Relaxed surfaces of Al3Mn4V2 (I4/mmm)

Miller indices refer to the conventional cell with roughly a = 3.0 Å, c = 27.7 Å. A slab's termination, or an adsorbate's site, needn't be the most stable one. Unless it was free, the lattice is the bulk crystal's, which may come from another functional.

A (001) slab (6 Al, 8 Mn and 4 V atoms, net moment 0.5 μB), relaxed in r2SCAN with the first 9 atoms held:
18
Lattice="3.053 0 0 0 3.053 0 0 0 39.6794" pbc="T T F"
Mn 0 0 6.037
Al 1.527 1.527 7.566
Mn 0 0 9.063
Al 1.527 1.527 10.56
Mn 0 0 12.072
V 1.527 1.527 13.407
V 0 0 14.981
Mn 1.527 1.527 16.317
Al 0 0 17.828
Mn 1.527 1.527 19.349
Al 0 0 20.852
Mn 1.527 1.527 22.355
Al 0 0 23.878
Mn 1.527 1.527 25.387
V 0 0 26.725
V 1.527 1.527 28.276
Mn 0 0 29.655
Al 1.527 1.527 31.056

A (001) slab with O added as an adsorbate (24 Al, 32 Mn, 1 O and 16 V atoms, net moment 2.1 μB), relaxed in r2SCAN with the first 36 atoms held:
73
Lattice="6.106 0 0 0 6.106 0 0 0 39.6794" pbc="T T F"
Mn 0 0 6.037
Mn 3.053 0 6.037
Mn 0 3.053 6.037
Mn 3.053 3.053 6.037
Al 1.527 1.527 7.566
Al 4.58 1.527 7.566
Al 1.527 4.58 7.566
Al 4.58 4.58 7.566
Mn 0 0 9.063
Mn 3.053 0 9.063
Mn 0 3.053 9.063
Mn 3.053 3.053 9.063
Al 1.527 1.527 10.56
Al 4.58 1.527 10.56
Al 1.527 4.58 10.56
Al 4.58 4.58 10.56
Mn 0 0 12.072
Mn 3.053 0 12.072
Mn 0 3.053 12.072
Mn 3.053 3.053 12.072
V 1.527 1.527 13.407
V 4.58 1.527 13.407
V 1.527 4.58 13.407
V 4.58 4.58 13.407
V 0 0 14.981
V 3.053 0 14.981
V 0 3.053 14.981
V 3.053 3.053 14.981
Mn 1.527 1.527 16.317
Mn 4.58 1.527 16.317
Mn 1.527 4.58 16.317
Mn 4.58 4.58 16.317
Al 0 0 17.828
Al 3.053 0 17.828
Al 0 3.053 17.828
Al 3.053 3.053 17.828
Mn 1.526 1.527 19.349
Mn 4.58 1.527 19.349
Mn 1.526 4.58 19.348
Mn 4.58 4.58 19.348
Al 0 0 20.848
Al 3.053 0 20.847
Al 0 3.053 20.848
Al 3.053 3.053 20.847
Mn 1.527 1.527 22.348
Mn 4.579 1.527 22.348
Mn 1.527 4.58 22.345
Mn 4.579 4.58 22.345
Al 0 3.057 23.867
Al 3.053 3.058 23.869
Al 0 6.102 23.867
Al 3.053 6.101 23.869
Mn 1.53 1.527 25.366
Mn 4.576 1.527 25.366
Mn 1.526 4.58 25.383
Mn 4.58 4.58 25.383
V 0 3.056 26.699
V 3.053 3.059 26.73
V 0 6.103 26.699
V 3.053 6.1 26.73
V 1.548 1.527 28.248
V 4.558 1.527 28.248
V 1.521 4.58 28.297
V 4.585 4.58 28.297
Mn 0 0.063 29.558
Mn 0 2.99 29.558
Mn 3.053 3.127 29.716
Mn 3.053 6.032 29.716
Al 1.563 1.527 31.012
Al 4.543 1.527 31.012
Al 1.514 4.58 31.191
Al 4.592 4.58 31.191
O 0 4.58 32.053

A (001) slab with O added as an adsorbate (24 Al, 32 Mn, 1 O and 16 V atoms, net moment 2.3 μB), relaxed in r2SCAN with the first 36 atoms held:
73
Lattice="6.106 0 0 0 6.106 0 0 0 39.6794" pbc="T T F"
Al 1.527 1.527 6.12
Al 4.58 1.527 6.12
Al 1.527 4.58 6.12
Al 4.58 4.58 6.12
Mn 0 0 7.521
Mn 3.053 0 7.521
Mn 0 3.053 7.521
Mn 3.053 3.053 7.521
V 1.527 1.527 8.9
V 4.58 1.527 8.9
V 1.527 4.58 8.9
V 4.58 4.58 8.9
V 0 0 10.451
V 3.053 0 10.451
V 0 3.053 10.451
V 3.053 3.053 10.451
Mn 1.527 1.527 11.786
Mn 4.58 1.527 11.786
Mn 1.527 4.58 11.786
Mn 4.58 4.58 11.786
Al 0 0 13.298
Al 3.053 0 13.298
Al 0 3.053 13.298
Al 3.053 3.053 13.298
Mn 1.527 1.527 14.821
Mn 4.58 1.527 14.821
Mn 1.527 4.58 14.821
Mn 4.58 4.58 14.821
Al 0 0 16.325
Al 3.053 0 16.325
Al 0 3.053 16.325
Al 3.053 3.053 16.325
Mn 1.527 1.527 17.828
Mn 4.58 1.527 17.828
Mn 1.527 4.58 17.828
Mn 4.58 4.58 17.828
Al 0 0 19.341
Al 3.053 0 19.341
Al 0 3.053 19.341
Al 3.053 3.053 19.341
Mn 1.527 1.527 20.846
Mn 4.58 1.527 20.845
Mn 1.527 4.58 20.845
Mn 4.58 4.58 20.846
V 0 0 22.179
V 3.053 0 22.179
V 0 3.053 22.179
V 3.053 3.053 22.179
V 1.527 1.527 23.752
V 4.58 1.527 23.751
V 1.527 4.58 23.751
V 4.58 4.58 23.751
Mn 3.054 3.054 25.082
Mn 6.105 3.054 25.082
Mn 3.054 6.105 25.082
Mn 6.105 6.105 25.082
Al 1.527 1.527 26.57
Al 4.58 1.527 26.574
Al 1.527 4.58 26.574
Al 4.58 4.58 26.575
Mn 3.059 3.059 28.071
Mn 6.1 3.059 28.071
Mn 3.059 6.1 28.071
Mn 6.1 6.1 28.071
Al 1.527 1.527 29.438
Al 4.58 1.527 29.517
Al 1.527 4.58 29.517
Al 4.58 4.58 29.551
Mn 3.056 3.056 31.081
Mn 6.103 3.056 31.081
Mn 3.056 6.103 31.081
Mn 6.103 6.103 31.081
O 1.527 1.527 31.329

A (001) slab (24 Al, 32 Mn and 16 V atoms, net moment 2.1 μB), relaxed in r2SCAN with the first 36 atoms held:
72
Lattice="6.106 0 0 0 6.106 0 0 0 39.6794" pbc="T T F"
Mn 0 0 6.037
Mn 3.053 0 6.037
Mn 0 3.053 6.037
Mn 3.053 3.053 6.037
Al 1.527 1.527 7.566
Al 4.58 1.527 7.566
Al 1.527 4.58 7.566
Al 4.58 4.58 7.566
Mn 0 0 9.063
Mn 3.053 0 9.063
Mn 0 3.053 9.063
Mn 3.053 3.053 9.063
Al 1.527 1.527 10.56
Al 4.58 1.527 10.56
Al 1.527 4.58 10.56
Al 4.58 4.58 10.56
Mn 0 0 12.072
Mn 3.053 0 12.072
Mn 0 3.053 12.072
Mn 3.053 3.053 12.072
V 1.527 1.527 13.407
V 4.58 1.527 13.407
V 1.527 4.58 13.407
V 4.58 4.58 13.407
V 0 0 14.981
V 3.053 0 14.981
V 0 3.053 14.981
V 3.053 3.053 14.981
Mn 1.527 1.527 16.317
Mn 4.58 1.527 16.317
Mn 1.527 4.58 16.317
Mn 4.58 4.58 16.317
Al 0 0 17.828
Al 3.053 0 17.828
Al 0 3.053 17.828
Al 3.053 3.053 17.828
Mn 1.526 1.527 19.347
Mn 4.58 1.527 19.347
Mn 1.527 4.58 19.347
Mn 4.58 4.58 19.347
Al 0 0 20.845
Al 3.053 0 20.845
Al 0 3.053 20.845
Al 3.053 3.053 20.845
Mn 1.527 1.527 22.344
Mn 4.579 1.527 22.344
Mn 1.527 4.58 22.344
Mn 4.579 4.58 22.344
Al 0 0 23.865
Al 3.053 0 23.865
Al 0 3.053 23.865
Al 3.053 3.053 23.865
Mn 1.527 1.527 25.369
Mn 4.579 1.527 25.369
Mn 1.527 4.58 25.37
Mn 4.579 4.58 25.37
V 0 0 26.71
V 3.053 0 26.71
V 0 3.053 26.71
V 3.053 3.053 26.71
V 1.527 1.527 28.259
V 4.579 1.527 28.259
V 1.527 4.58 28.259
V 4.579 4.58 28.259
Mn 3.053 0.001 29.638
Mn 0 3.054 29.638
Mn 3.053 3.052 29.638
Mn 0 6.105 29.638
Al 1.526 1.527 31.043
Al 4.58 1.527 31.043
Al 1.527 4.58 31.043
Al 4.579 4.58 31.043
